Relaxed structures from a DFT study of a C vacancy near the interface of SiO2 on 4H-SiC(1-100)

They can include metastable forms and reference structures, such as a clean host or a free molecule. Learned potentials proposed many of the starting structures, and made any amorphous part.

A periodic cell (C159H8O138Si224, charge -4), relaxed in HSE06:
529
Lattice="12.3112 10.0772 0 -12.3112 10.0772 0 -0.1149 0.7693 25.09" pbc="T T T"
Si -4.684 5.174 0.206
Si 4.519 5.295 0.239
C -4.543 7.084 0.194
C -7.71 7.207 0.152
H 3.03 10.015 0.205
H -9.28 10.061 0.206
Si -4.725 15.353 0.202
Si 4.519 15.371 0.187
C 1.465 17.28 0.213
C 1.469 7.187 0.287
C 4.57 7.193 0.259
Si -1.614 15.25 0.318
Si 1.455 15.391 0.309
C -1.689 17.14 0.284
Si -1.572 5.152 0.395
Si 1.471 5.297 0.353
C -1.576 7.045 0.408
C 7.628 7.052 0.415
Si -9.277 7.781 1.125
Si -6.153 7.787 1.063
Si 3.01 12.877 1.13
C -3.179 14.641 1.133
C -6.262 14.661 1.087
C 6.066 14.662 1.056
Si -0.108 17.85 1.115
Si -3.14 2.693 1.246
Si -0.023 2.654 1.202
Si 3.019 2.798 1.177
C -3.171 4.546 1.156
C -0.024 4.541 1.207
C 3.012 4.685 1.23
Si 6.158 7.737 1.152
Si 9.092 7.728 1.172
Si -3.11 7.771 1.222
Si -0.043 7.767 1.225
Si 3.04 7.764 1.188
C -9.279 9.646 1.222
C -0.096 9.648 1.227
C 3.022 9.638 1.236
C -6.16 9.665 1.198
C -3.139 9.665 1.223
C 6.144 9.652 1.222
C 9.174 9.655 1.213
Si -6.238 12.798 1.189
Si -0.045 12.752 1.165
Si 6.085 12.763 1.151
C -0.041 14.643 1.16
C 3.017 14.775 1.183
C -0.095 19.73 1.206
Si -3.16 12.811 1.257
C 1.507 12.186 2.033
C 4.53 12.193 2.014
C -1.584 2.085 2.091
C 1.521 2.095 2.08
Si -10.828 10.279 2.07
Si -7.735 10.298 2.07
Si -4.668 10.289 2.134
Si -1.605 10.283 2.125
Si 1.482 10.29 2.063
Si 4.579 10.284 2.052
Si 7.649 10.268 2.113
Si 10.698 10.261 2.113
C -7.776 12.19 2.069
C -4.704 12.18 2.12
C -1.587 12.175 2.084
C 7.618 12.173 2.086
Si -6.215 5.228 2.882
Si -3.148 5.221 2.937
Si 6.089 5.245 2.902
C -6.176 7.127 2.86
Si -3.155 15.323 2.905
Si -0.056 15.299 2.935
Si 3.027 15.346 2.949
C -0.057 17.198 2.902
C 3.038 17.232 2.914
Si -0.042 5.207 2.976
Si 3.028 5.261 2.991
C -3.125 7.119 2.967
C -0.047 7.11 2.976
C 6.08 7.138 2.967
C 3.021 7.15 2.974
C -3.115 17.211 2.975
Si -1.586 2.709 3.846
C -4.687 4.603 3.813
C -1.604 4.6 3.831
C 4.566 4.614 3.839
Si 7.645 7.745 3.829
Si -7.726 7.771 3.796
Si -4.669 7.753 3.833
Si 4.569 7.765 3.847
C -10.82 9.649 3.845
C -7.73 9.654 3.843
C 1.479 9.656 3.839
C 4.567 9.66 3.837
Si -1.587 12.803 3.839
Si 1.494 12.802 3.817
Si 4.552 12.799 3.802
Si 7.634 12.79 3.838
C -4.677 14.691 3.811
C -1.597 14.687 3.815
C 1.492 14.691 3.835
C 4.567 14.691 3.807
Si -1.587 17.819 3.834
Si 1.486 17.839 3.811
Si 1.515 2.715 3.882
C 1.487 4.606 3.867
Si -1.584 7.744 3.856
Si 1.488 7.765 3.854
C -4.668 9.64 3.884
C -1.592 9.633 3.875
C 7.653 9.641 3.869
C 10.725 9.633 3.87
Si -7.757 12.804 3.881
Si -4.695 12.807 3.892
Si -0.047 0.193 4.736
C -0.055 2.09 4.722
Si -0.049 10.277 4.736
Si 3.027 10.277 4.715
Si 6.107 10.273 4.719
Si 9.188 10.265 4.742
C -3.115 12.17 4.725
C -0.043 12.174 4.713
C 3.023 12.174 4.702
C 6.091 12.169 4.695
C 9.18 12.165 4.724
Si -9.272 10.282 4.755
Si -6.213 10.29 4.772
Si -3.124 10.275 4.755
C -9.266 12.176 4.804
C -6.235 12.181 4.801
Si -4.672 5.234 5.594
Si -1.596 5.234 5.607
Si 1.477 5.258 5.625
Si 4.572 5.251 5.607
C -7.728 7.129 5.579
C -4.662 7.12 5.603
C -1.588 7.123 5.623
C 4.567 7.149 5.622
C 1.475 7.152 5.625
C 7.672 7.151 5.605
Si -4.652 15.34 5.579
Si -1.581 15.316 5.59
Si 1.491 15.314 5.611
Si 4.572 15.315 5.587
C -1.566 17.204 5.612
C 1.496 17.202 5.598
C -6.166 14.753 6.443
Si -0.078 2.715 6.488
C -3.13 4.598 6.485
C -0.073 4.608 6.5
C 2.999 4.676 6.481
Si -6.198 7.759 6.492
Si -3.123 7.75 6.499
Si -0.055 7.755 6.514
Si 3.03 7.75 6.508
Si 6.126 7.752 6.485
C -9.28 9.626 6.512
C -6.193 9.629 6.518
C -3.105 9.633 6.516
C -0.047 9.642 6.509
C 3.026 9.645 6.492
C 6.117 9.645 6.49
C 9.203 9.642 6.512
Si -3.085 12.796 6.492
Si -0.037 12.793 6.485
Si 3.028 12.788 6.472
Si 6.103 12.784 6.46
Si 9.181 12.786 6.494
C -3.103 14.687 6.475
C -0.049 14.679 6.495
C 3.037 14.675 6.492
C 6.101 14.669 6.466
Si -3.107 17.831 6.491
Si -0.041 17.824 6.5
Si 3.045 17.832 6.49
C -0.048 19.708 6.504
Si 3.006 2.778 6.632
Si -6.176 12.863 6.623
C -4.572 12.157 7.348
C 4.571 12.157 7.327
C -1.604 2.093 7.396
C 1.397 2.078 7.357
Si -10.821 10.273 7.379
Si -4.649 10.277 7.377
Si -1.571 10.276 7.403
Si 1.491 10.269 7.383
Si 4.574 10.262 7.357
Si 7.659 10.266 7.371
Si 10.738 10.272 7.396
C -1.544 12.173 7.398
C 1.49 12.162 7.361
C 7.639 12.16 7.352
Si -7.736 10.278 7.465
Si -6.212 15.311 8.218
Si 6.111 15.292 8.234
Si -3.113 5.225 8.262
Si -0.057 5.223 8.28
Si 3.059 5.227 8.272
C -6.176 7.094 8.252
C -3.11 7.114 8.272
C -0.052 7.12 8.295
C 3.038 7.136 8.286
C 6.145 7.138 8.251
Si -3.114 15.304 8.251
Si -0.061 15.3 8.276
Si 3.038 15.291 8.279
C -3.103 17.201 8.268
C -0.045 17.188 8.285
C 3.048 17.171 8.271
Si -7.726 12.584 8.444
Si 1.486 2.673 9.109
C -4.665 4.585 9.095
C 1.478 4.579 9.133
C 4.599 4.585 9.086
Si -4.647 7.741 9.148
Si 4.614 7.726 9.138
Si 7.67 7.75 9.144
C -4.631 9.613 9.141
C 4.586 9.617 9.123
C 7.678 9.637 9.145
Si -4.667 12.764 9.098
Si 1.475 12.768 9.128
Si 4.58 12.773 9.077
Si 7.653 12.778 9.117
C -4.663 14.667 9.07
C 1.476 14.655 9.149
Si 1.505 17.811 9.146
Si -1.57 2.709 9.178
C -1.596 4.601 9.208
Si -7.7 7.686 9.161
Si -1.59 7.746 9.184
Si 1.501 7.743 9.156
C -7.724 9.51 9.179
C -10.825 9.607 9.151
C -1.559 9.636 9.182
C 1.487 9.632 9.163
C 10.751 9.634 9.175
Si -1.567 12.788 9.183
C -1.59 14.68 9.207
C 4.596 14.657 9.169
Si -1.585 17.822 9.177
C -9.24 12.079 9.788
C -6.237 12.104 9.829
C 3.041 12.114 9.911
Si -9.251 10.215 9.983
Si 3.051 10.218 10.007
Si -6.198 10.252 9.966
Si -3.106 10.271 10.037
Si 6.122 10.255 9.984
Si 9.215 10.271 10.039
C 6.1 12.138 9.95
C -3.115 12.15 10.009
C 9.185 12.151 10.015
C -0.033 2.09 10.097
Si -0.029 10.267 10.093
C -0.02 12.17 10.116
Si -0.023 20.342 10.075
Si -4.666 5.223 10.836
Si -4.671 15.298 10.804
Si 1.484 5.22 10.887
Si 4.64 5.177 10.873
C -7.648 7.065 10.948
C -4.634 7.119 10.936
C 1.511 7.117 10.93
C 4.665 7.097 10.918
C 7.683 7.126 10.926
Si 1.471 15.299 10.912
C 1.513 17.186 10.927
Si -1.596 5.248 11.008
C -1.605 7.143 10.992
Si -1.605 15.325 11.009
Si 4.641 15.27 10.983
C -1.6 17.22 10.987
Si -9.24 12.749 11.473
Si -6.268 12.731 11.561
Si 3.024 12.754 11.606
C 3.039 4.569 11.685
C -6.172 9.654 11.743
C 6.139 9.666 11.75
Si 6.069 12.736 11.698
C 3.019 14.639 11.739
C -3.191 4.553 11.771
Si -0.031 7.749 11.805
Si 3.114 7.675 11.758
Si -6.141 7.79 11.826
Si 6.172 7.785 11.815
C -9.239 9.544 11.78
C 3.074 9.553 11.79
C -3.091 9.687 11.831
C 9.226 9.688 11.831
Si -3.117 12.753 11.766
Si 9.213 12.752 11.78
C -6.117 14.605 11.784
C -3.203 14.632 11.759
C 6.208 14.604 11.849
Si -0.03 17.831 11.799
Si 3.107 17.757 11.764
Si -0.003 2.74 11.893
C -0.046 4.638 11.908
Si -3.141 7.814 11.863
C -0.015 9.614 11.897
Si -0.021 12.815 11.93
C -0.056 14.713 11.93
Si -3.138 17.887 11.857
C -0.015 19.693 11.879
C -7.789 12.154 12.502
C 1.642 2.047 12.581
Si -7.717 10.274 12.602
Si -4.678 10.328 12.636
Si 4.595 10.263 12.636
C -4.74 12.19 12.565
C 4.514 12.155 12.574
C 7.607 12.185 12.622
C -1.568 2.081 12.701
Si -10.725 10.222 12.659
Si 1.581 10.193 12.712
Si 7.651 10.319 12.653
C 1.612 12.104 12.668
C -1.591 12.155 12.71
Si -1.552 10.284 12.787
Si 10.772 10.287 12.782
O -3.611 4.93 13.127
O -3.646 15 13.107
O 3.277 6.91 13.216
O 3.256 16.983 13.223
O -0.074 7.085 13.305
O -0.074 17.171 13.304
Si 3.004 5.309 13.386
O 6.392 7.502 13.449
Si -5.198 14.497 13.446
Si 2.973 15.394 13.433
O -5.918 7.503 13.464
O -3.335 7.566 13.499
Si 7.162 14.505 13.496
O -3.331 17.636 13.491
Si 0.101 5.488 13.586
Si 0.073 15.578 13.61
H -1.635 2.472 13.724
H -1.665 12.545 13.733
O -5.045 12.889 13.805
O 2.148 2.518 13.861
O 2.135 12.587 13.943
O 7.32 12.897 13.863
H 4.641 9.821 14.044
H -7.679 9.856 14.02
Si -8.525 12.845 14.028
O 1.584 5.224 14.148
Si 3.775 12.848 14.104
O -10.56 9.746 14.208
O -4.695 9.737 14.165
O 1.793 9.671 14.243
O 7.617 9.719 14.17
O 1.553 15.302 14.186
O 4.022 4.387 14.259
Si -4.645 8.113 14.318
Si 7.667 8.092 14.317
O 4 14.475 14.304
O -1.457 9.829 14.368
O 10.849 9.844 14.368
O -5.648 5.107 14.838
O -0.884 5.078 14.799
O -5.683 15.183 14.794
O -0.92 15.19 14.827
O -8.09 12.164 15.411
O 4.249 12.167 15.462
Si -10.5 9.015 15.639
Si 1.831 8.984 15.711
O 2.84 17.83 15.722
O 2.831 7.707 15.879
O -4.621 7.845 15.918
O 7.693 7.83 15.912
Si -1.074 9.412 15.888
O 0.292 18.617 15.945
Si -1.083 19.481 15.883
O 0.289 8.535 15.979
Si -6.15 15.234 16.331
O -1.228 3.078 16.419
Si -0.917 4.665 16.357
O -7.176 6.42 16.435
O -1.231 13.167 16.435
Si -0.933 14.758 16.384
Si 6.159 15.241 16.363
O 5.153 6.418 16.453
O -2.302 8.666 16.597
O -2.277 18.674 16.573
O -9.972 10.092 16.741
Si -8.265 7.539 16.794
O 2.355 10.095 16.782
O -0.765 10.695 16.801
O 11.52 10.675 16.828
Si -8.066 12.916 16.84
Si 4.095 7.536 16.915
Si 4.251 12.92 16.893
O -6.78 13.859 16.906
O 2.999 3.844 17.049
O -7.621 9.035 17.036
O 5.529 13.878 16.951
O 0.499 4.904 17.143
O -2.126 5.43 17.085
O 4.712 9.058 17.055
O 3.001 13.93 17.06
O 0.505 14.996 17.131
O -4.824 5.26 17.23
Si -3.752 8.348 17.227
Si 8.57 8.341 17.217
O -4.797 15.301 17.161
O -2.117 15.489 17.176
Si -0.563 2.031 17.456
Si -0.563 12.113 17.462
O 0.995 2.4 17.681
Si -8.648 10.153 17.681
Si 3.685 10.153 17.736
O 0.988 12.494 17.697
Si 1.596 3.901 17.822
Si 1.59 13.992 17.819
O 7.954 9.675 17.927
O -8.066 11.652 17.862
O 4.248 11.668 17.909
Si -3.457 5.526 17.997
O -4.458 9.619 17.99
Si -3.495 15.588 18.025
O 3.338 17.203 18.196
O -3.583 7.131 18.317
O -3.619 17.2 18.314
O 3.542 7.143 18.379
O -1.206 2.226 18.914
O -1.221 12.243 18.92
O -3.367 4.396 19.16
O -8.997 9.599 19.166
O 3.354 9.634 19.219
O -3.473 14.439 19.183
O 1.895 14.389 19.35
O 1.911 4.295 19.354
Si -8.796 8.026 19.533
Si -4.189 10.183 19.522
Si 8.167 10.216 19.49
O -2.614 9.781 19.634
O 9.763 9.837 19.613
Si 3.657 8.097 19.718
O 8.032 11.898 19.74
O -4.36 11.825 19.777
O -7.279 7.796 20.013
O -0.093 18.457 19.986
O 5.1 7.98 20.334
O -0.418 8.257 20.323
Si -3.756 13.303 20.344
Si 8.648 13.338 20.317
O 7.137 9.397 20.4
Si -0.937 2.22 20.515
O -5.16 9.307 20.531
Si -0.989 12.291 20.524
Si -1.301 19.45 20.534
O 2.311 7.71 20.558
O 2.402 17.651 20.58
Si -1.506 9.399 20.751
Si 1.262 14.48 20.835
Si 1.312 4.393 20.856
O 0.517 15.923 20.934
O 0.257 3.179 21.003
O 0.564 5.829 20.976
O 11.705 10.784 20.975
O 0.21 13.263 20.985
Si 0.834 17.52 20.963
O -2.311 2.83 21.102
Si 0.812 7.434 21.06
Si -6.107 8.077 21.08
O -0.708 10.785 21.056
O -2.373 12.884 21.081
O 6.872 6.477 21.225
O -5.319 6.677 21.295
Si 6.518 8.114 21.392
O 7.862 14.263 21.441
O -4.579 14.104 21.491
O -1.92 18.558 21.661
O -2.487 8.936 21.943
O 2.456 14.264 21.94
O 2.488 4.177 21.976
Si -4.447 5.637 22.194
Si -4.546 15.609 22.19
O -3.042 16.271 22.285
O -3.015 6.425 22.376
O -6.863 8.363 22.474
O 7.904 8.384 22.453
O 0.681 18.048 22.477
O 0.683 7.915 22.587
O 5.482 8.234 22.68
Si -2.954 17.873 22.674
Si -2.872 7.894 23.085
O -9.371 9.04 23.142
O 2.947 9.002 23.223
Si 2.752 4.531 23.541
Si 2.737 14.612 23.499
Si -7.832 8.949 23.613
Si 1.402 18.905 23.628
O -4.955 5.457 23.731
Si 1.419 8.804 23.702
Si 4.497 8.894 23.705
O -11.573 10.325 23.698
O 0.738 10.302 23.724
O 4.081 5.443 23.814
O -7.317 10.498 23.751
O 4.966 10.476 23.787
O -4.998 15.502 23.755
O 4.089 15.515 23.763
O 1.447 5.424 23.942
O -4.268 8.235 23.903
O -1.845 10.95 23.936
O -4.678 10.98 23.909
O 7.64 10.95 23.909
O 10.48 10.965 23.907
O 1.449 15.521 23.898
H -1.628 15.56 24.015
O -2.055 18.242 24.004
H -1.635 5.514 24.073
O -1.627 8.121 24.095
Si -0.351 1.06 24.59
O 2.853 3.28 24.613
Si -0.352 11.116 24.603
Si -6.149 11.214 24.606
Si 6.169 11.155 24.61
Si 9.055 11.266 24.643
O 2.842 13.366 24.569
Si -3.262 11.298 24.655
O -0.099 2.673 24.803
O -0.115 12.734 24.786
O -6.38 12.81 24.804
O 5.956 12.778 24.777
O 9.065 12.898 24.839
O -3.261 12.91 24.858
